Relaxed crystal structures

Pb3ZrO5 (I4mm), relaxed in r2SCAN+rVV10:
{"group": "I4mm", "cell": {"a": 5.638, "c": 9.948}, "sites": [["Pb", "2a", 0, 0, 0], ["Pb", "4b", 0, 0.5, 0.2402], ["Zr", "2a", 0, 0, 0.5306], ["O", "2a", 0, 0, 0.3421], ["O", "8c", 0.2443, 0.2443, 0.6085]]}

Pb3ZrO5 (P4/nmm), relaxed in r2SCAN+rVV10:
{"group": "P4/nmm", "origin": 2, "cell": {"a": 3.776, "c": 21.145}, "sites": [["O", "2a", 0.75, 0.25, 0], ["Pb", "2c", 0.25, 0.25, 0.0596], ["Pb", "2c", 0.25, 0.25, 0.8041], ["O", "4f", 0.75, 0.25, 0.2556], ["Zr", "2c", 0.25, 0.25, 0.3143], ["O", "4f", 0.75, 0.25, 0.373], ["Pb", "2c", 0.25, 0.25, 0.5673]]}

Pb3ZrO5 (P21/c), relaxed in r2SCAN+rVV10:
{"group": "P2_1/c", "cell": {"a": 20.77, "b": 5.407, "c": 5.49, "beta": 92.15}, "sites": [["Zr", "4e", 0.0658, 0.0411, 0.1808], ["O", "4e", 0.0152, 0.3253, 0.3456], ["O", "4e", 0.1087, 0.7602, 0.4263], ["O", "4e", 0.1311, 0.2522, 0.4599], ["Pb", "4e", 0.1782, 0.9674, 0.7019], ["Pb", "4e", 0.3137, 0.0115, 0.2235], ["O", "4e", 0.3687, 0.75, 0.4814], ["O", "4e", 0.3774, 0.25, 0.4826], ["Pb", "4e", 0.4323, 0.9894, 0.7404]]}

Pb3ZrO5 (P21/c), relaxed in r2SCAN+rVV10:
{"group": "P2_1/c", "cell": {"a": 41.493, "b": 5.424, "c": 5.484, "beta": 92.17}, "sites": [["O", "4e", 0.0061, 0.2393, 0.5244], ["Zr", "4e", 0.0265, 0.954, 0.7613], ["O", "4e", 0.0515, 0.6689, 0.6034], ["O", "4e", 0.0674, 0.3307, 0.2868], ["Zr", "4e", 0.0924, 0.0434, 0.125], ["O", "4e", 0.1137, 0.761, 0.3713], ["O", "4e", 0.1251, 0.2515, 0.4038], ["Pb", "4e", 0.1485, 0.9662, 0.6465], ["Pb", "4e", 0.2164, 0.0093, 0.1686], ["O", "4e", 0.2444, 0.75, 0.4268], ["O", "4e", 0.2477, 0.25, 0.4277], ["Pb", "4e", 0.2757, 0.9921, 0.6857], ["Pb", "4e", 0.3433, 0.0034, 0.2051], ["O", "4e", 0.3724, 0.75, 0.4634], ["O", "4e", 0.3737, 0.25, 0.4638], ["Pb", "4e", 0.4027, 0.9969, 0.7221], ["Pb", "4e", 0.4703, 0.0021, 0.2415], ["O", "4e", 0.4996, 0.75, 0.4999]]}

Pb3ZrO5 (P21/c), relaxed in r2SCAN+rVV10:
{"group": "P2_1/c", "cell": {"a": 21.241, "b": 5.392, "c": 5.628, "beta": 91.47}, "sites": [["O", "4e", -0.0057, 0.2501, -0.0007], ["Pb", "4e", 0.0573, 0.0133, 0.2557], ["Pb", "4e", 0.1976, 0.0039, 0.7733], ["O", "4e", 0.2301, 0.1431, 0.1287], ["Zr", "4e", 0.3215, -0.008, 0.1672], ["O", "4e", 0.356, 0.2987, -0.0534], ["O", "4e", 0.2897, 0.8217, 0.8334], ["O", "4e", 0.4073, 0.8449, 0.0746], ["Pb", "4e", 0.433, 1.024, 0.7223]]}

Pb3ZrO5 (Pmma), relaxed in r2SCAN+rVV10:
{"group": "Pmma", "cell": {"a": 5.528, "b": 5.578, "c": 10.006}, "sites": [["Pb", "2e", 0.25, 0, 0.123], ["Pb", "2e", 0.25, 0, 0.629], ["Pb", "2f", 0.25, 0.5, 0.362], ["Zr", "2f", 0.25, 0.5, 0.855], ["O", "2b", 0, 0.5, 0], ["O", "8l", 0.0101, 0.2496, 0.753]]}

Pb3ZrO5 (P-1), relaxed in r2SCAN+rVV10:
{"group": "P-1", "cell": {"a": 5.021, "b": 5.476, "c": 44.214, "alpha": 89.93, "beta": 91.48, "gamma": 90.59}, "sites": [["Zr", "2i", 0.2505, 0.0435, 0.0245], ["Zr", "2i", 0.691, 0.5419, 0.0337], ["Zr", "2i", 0.1875, 0.4375, 0.0845], ["Zr", "2i", 0.6172, 0.9559, 0.0894], ["O", "2i", 0.0406, 0.3549, 0.0377], ["O", "2i", 0.8958, 0.8576, 0.0207], ["O", "2i", 0.9585, 0.1465, 0.0952], ["O", "2i", 0.8504, 0.6452, 0.0796], ["O", "2i", 0.5519, 0.2633, 0.0023], ["O", "2i", 0.3899, 0.7621, 0.0556], ["O", "2i", 0.4851, 0.239, 0.0602], ["O", "2i", 0.383, 0.6955, 0.1158], ["O", "2i", 0.4357, 0.1989, 0.1192], ["Pb", "2i", 0.1696, -0.0216, 0.1499], ["Pb", "2i", 0.6623, 0.4774, 0.1495], ["Pb", "2i", 0.1979, 0.5161, 0.2129], ["Pb", "2i", 0.6741, 0.0176, 0.213], ["Pb", "2i", 0.2102, 0.0147, 0.2768], ["Pb", "2i", 0.6887, 0.5173, 0.2768], ["Pb", "2i", 0.2249, 0.4995, 0.3405], ["Pb", "2i", 0.7031, 0.0025, 0.3405], ["Pb", "2i", 0.2392, -0.0048, 0.4043], ["Pb", "2i", 0.7174, 0.4982, 0.4043], ["Pb", "2i", 0.2537, 0.4973, 0.4681], ["Pb", "2i", 0.7319, 0.0004, 0.4681], ["O", "2i", 0.4085, 0.2512, 0.1815], ["O", "2i", 0.4518, 0.75, 0.1807], ["O", "2i", 0.4395, 0.2726, 0.2449], ["O", "2i", 0.4445, 0.7725, 0.2448], ["O", "2i", 0.4645, 0.258, 0.3087], ["O", "2i", 0.4493, 0.7579, 0.3085], ["O", "2i", 0.4699, 0.247, 0.3724], ["O", "2i", 0.4723, 0.747, 0.3724], ["O", "2i", 0.4841, 0.2474, 0.4363], ["O", "2i", 0.487, 0.7474, 0.4361], ["O", "2i", 0.5011, 0.25, 0.5]]}

Pb3ZrO5 (Pca21), relaxed in r2SCAN+rVV10:
{"group": "Pca2_1", "cell": {"a": 5.663, "b": 20.308, "c": 5.498}, "sites": [["Zr", "4a", 0.0654, 0.0605, 0.75], ["O", "4a", 0.1371, 0.0078, 0.4255], ["O", "4a", 0.1863, 0.1205, 0.0353], ["O", "4a", 0.6722, 0.1266, 0.1233], ["Pb", "4a", 0.5255, 0.1805, 0.798], ["Pb", "4a", 0.0016, 0.3159, 0.8027], ["O", "4a", 0.2499, 0.3752, 0.5529], ["O", "4a", 0.7499, 0.3746, 0.5528], ["Pb", "4a", 0.5012, 0.4339, 0.8029]]}

Pb2ZrO4 (P42/mbc), no spin, relaxed in r2SCAN+rVV10:
{"group": "P4_2/mbc", "cell": {"a": 8.834, "c": 6.416}, "sites": [["Zr", "4d", 0, 0.5, 0.25], ["Pb", "8h", 0.148, 0.1608, 0], ["O", "8g", 0.6677, 0.1677, 0.25], ["O", "8h", 0.0945, 0.6239, 0]]}

Pb3ZrO5 (P21/c), relaxed in r2SCAN+rVV10:
{"group": "P2_1/c", "cell": {"a": 21.415, "b": 5.46, "c": 5.444, "beta": 93.11}, "sites": [["O", "4e", 0.0156, 0.2362, 0.5204], ["Zr", "4e", 0.0496, 0.9589, 0.7706], ["O", "4e", 0.0903, 0.6516, 0.6349], ["O", "4e", 0.1389, 0.3817, 0.2805], ["Pb", "4e", 0.1787, 0.032, 0.1604], ["Pb", "4e", 0.3191, 0, 0.7112], ["O", "4e", 0.377, 0.2499, 0.4739], ["O", "4e", 0.3765, 0.7501, 0.4737], ["Pb", "4e", 0.4344, -0.0002, 0.236]]}

Pb3ZrO5 (P-1), relaxed in r2SCAN+rVV10:
{"group": "P-1", "cell": {"a": 9.006, "b": 8.481, "c": 5.413, "alpha": 86.15, "beta": 92.82, "gamma": 51.42}, "sites": [["Zr", "2i", 0.138, 0.961, 0.2548], ["O", "2i", -0.0165, 0.169, 0.5229], ["O", "2i", 0.8611, 0.1955, 0.0175], ["O", "2i", 0.2491, 0.0738, 0.0783], ["O", "2i", 0.6244, 0.2583, 0.5046], ["O", "2i", 0.3378, 0.1564, 0.6053], ["Pb", "2i", 0.0675, 0.3145, 0.7637], ["Pb", "2i", 0.6899, 0.4338, 0.2845], ["Pb", "2i", 0.5515, 0.8333, 0.7538]]}

Pb3ZrO5 (P-1), relaxed in r2SCAN+rVV10:
{"group": "P-1", "cell": {"a": 22.558, "b": 5.211, "c": 5.423, "alpha": 90.05, "beta": 85.33, "gamma": 81.72}, "sites": [["Zr", "2i", 0.0625, -0.0009, 0.1452], ["Zr", "2i", 0.0624, 0.4229, 0.6457], ["O", "2i", 0.0141, 0.3085, 0.3436], ["O", "2i", 0.014, 0.1741, 0.8436], ["O", "2i", 0.1029, 0.6919, 0.3732], ["O", "2i", 0.1026, 0.6803, 0.8731], ["O", "2i", 0.1252, 0.1737, 0.3912], ["O", "2i", 0.1249, 0.1709, 0.8914], ["Pb", "2i", 0.17, 0.8588, 0.6144], ["Pb", "2i", 0.17, 0.4288, 0.1145], ["Pb", "2i", 0.3102, 0.7858, 0.0508], ["Pb", "2i", 0.3102, 0.2827, 0.5779], ["O", "2i", 0.3346, 0.8466, 0.6505], ["O", "2i", 0.3343, 0.3494, 0.9618], ["O", "2i", 0.4067, 0.7245, 0.1261], ["O", "2i", 0.4065, 0.225, 0.4374], ["Pb", "2i", 0.4309, 0.7876, 0.5103], ["Pb", "2i", 0.4306, 0.2882, 0.0363]]}

Pb3ZrO5 (Pca21), relaxed in r2SCAN+rVV10:
{"group": "Pca2_1", "cell": {"a": 5.663, "b": 40.467, "c": 5.491}, "sites": [["O", "4a", 0.1399, 0.003, 0.425], ["Zr", "4a", 0.0748, 0.03, 0.7492], ["O", "4a", 0.142, 0.0573, 0.0698], ["O", "4a", 0.6377, 0.064, 0.0837], ["Zr", "4a", 0.5655, 0.0904, 0.7569], ["O", "4a", 0.685, 0.1203, 0.4698], ["O", "4a", 0.1688, 0.1243, 0.3803], ["Pb", "4a", 0.0254, 0.1508, 0.7092], ["Pb", "4a", 0.5014, 0.219, 0.704], ["O", "4a", 0.2499, 0.2485, 0.9539], ["O", "4a", 0.7499, 0.2487, 0.9538], ["Pb", "4a", 0.001, 0.2782, 0.7038], ["Pb", "4a", 0.5001, 0.3447, 0.7038], ["O", "4a", 0.25, 0.3743, 0.9538], ["O", "4a", 0.75, 0.3743, 0.9538], ["Pb", "4a", 0.0001, 0.4039, 0.7038], ["Pb", "4a", 0.5, 0.4704, 0.7039], ["O", "4a", 0.25, 0.5, 0.9539]]}

Pb3ZrO5 (P-1), no spin, relaxed in r2SCAN+rVV10:
{"group": "P-1", "cell": {"a": 4.992, "b": 5.484, "c": 22.182, "alpha": 90.41, "beta": 90.93, "gamma": 88.86}, "sites": [["Zr", "2i", 0.2457, 0.059, 0.0519], ["Zr", "2i", 0.6799, 0.5434, 0.0631], ["O", "2i", 0.0241, 0.3558, 0.0735], ["O", "2i", 0.9115, 0.8544, 0.0432], ["O", "2i", 0.5457, 0.2607, 0.0047], ["O", "2i", 0.4398, 0.8089, 0.115], ["O", "2i", 0.5002, 0.3062, 0.123], ["Pb", "2i", 0.2259, 0.5243, 0.1838], ["Pb", "2i", 0.7193, 0.0232, 0.1825], ["Pb", "2i", 0.2481, 0.9878, 0.309], ["Pb", "2i", 0.7262, 0.4835, 0.3092], ["Pb", "2i", 0.2554, 0.4912, 0.4364], ["Pb", "2i", 0.7356, 0.9858, 0.4365], ["O", "2i", 0.461, 0.2507, 0.2468], ["O", "2i", 0.5061, 0.7517, 0.2445], ["O", "2i", 0.4893, 0.2301, 0.373], ["O", "2i", 0.4923, 0.7302, 0.3727], ["O", "2i", 0.5106, 0.2499, 0.5004]]}

Pb3ZrO5 (P2/c), no spin, relaxed in r2SCAN+rVV10:
{"group": "P2/c", "cell": {"a": 5.025, "b": 22.302, "c": 5.453, "beta": 90.86}, "sites": [["Pb", "4g", 0.2384, 0.1898, 0.0011], ["Pb", "4g", 0.2396, 0.0632, 0.5019], ["Pb", "4g", 0.2488, 0.3153, 0.4982], ["Zr", "4g", 0.215, 0.439, 0.0059], ["O", "2e", 0, 0.1264, 0.25], ["O", "2e", 0, 0.2521, 0.25], ["O", "2e", 0, 0.377, 0.25], ["O", "2e", 0, 0.4962, 0.25], ["O", "2e", 0, 0.6171, 0.25], ["O", "2e", 0, 0.746, 0.25], ["O", "2e", 0, 0.8735, 0.25], ["O", "2e", 0, 0.9997, 0.25], ["O", "2f", 0.5, 0.4179, 0.25], ["O", "2f", 0.5, 0.5493, 0.25]]}

Pb3ZrO5 (Pca21), relaxed in r2SCAN+rVV10:
{"group": "Pca2_1", "cell": {"a": 5.419, "b": 41.558, "c": 5.476}, "sites": [["O", "4a", 0.2534, 0.0062, 0.535], ["Zr", "4a", 0.9564, 0.0265, 0.7937], ["O", "4a", 0.6703, 0.052, 0.6158], ["O", "4a", 0.3317, 0.0675, 0.2921], ["Zr", "4a", 0.0427, 0.0927, 0.1246], ["O", "4a", 0.7602, 0.114, 0.3655], ["O", "4a", 0.2509, 0.1252, 0.3933], ["Pb", "4a", 0.9668, 0.1487, 0.6301], ["Pb", "4a", 0.0093, 0.2165, 0.1327], ["O", "4a", 0.75, 0.2444, 0.3828], ["O", "4a", 0.25, 0.2478, 0.3827], ["Pb", "4a", 0.992, 0.2758, 0.6327], ["Pb", "4a", 0.0035, 0.3434, 0.1328], ["O", "4a", 0.75, 0.3724, 0.3828], ["O", "4a", 0.25, 0.3737, 0.3828], ["Pb", "4a", 0.9968, 0.4027, 0.6328], ["Pb", "4a", 0.0022, 0.4703, 0.1328], ["O", "4a", 0.75, 0.4996, 0.3828]]}

Pb3ZrO5 (P21/m), relaxed in r2SCAN+rVV10:
{"group": "P2_1/m", "cell": {"a": 5.324, "b": 3.544, "c": 33.454, "beta": 94.5}, "sites": [["Pb", "2e", 0.0324, 0.25, 0.1486], ["Pb", "2e", 0.1557, 0.25, 0.2743], ["Pb", "2e", 0.2267, 0.25, 0.4031], ["Pb", "2e", 0.2925, 0.25, 0.5325], ["Pb", "2e", 0.3599, 0.25, 0.6624], ["Pb", "2e", 0.4494, 0.25, 0.7939], ["Zr", "2e", 0.629, 0.25, 0.9236], ["Zr", "2e", 0.8337, 0.25, 0.0359], ["O", "2e", 0.109, 0.25, 0.0822], ["O", "2e", 0.2964, 0.25, 0.2091], ["O", "2e", 0.3723, 0.25, 0.9693], ["O", "2e", 0.3778, 0.25, 0.3382], ["O", "2e", 0.4448, 0.25, 0.4676], ["O", "2e", 0.5105, 0.25, 0.5972], ["O", "2e", 0.5813, 0.25, 0.7269], ["O", "2e", 0.5909, 0.25, 0.085], ["O", "2e", 0.6967, 0.25, 0.8598], ["O", "2e", 0.8875, 0.25, 0.9737]]}
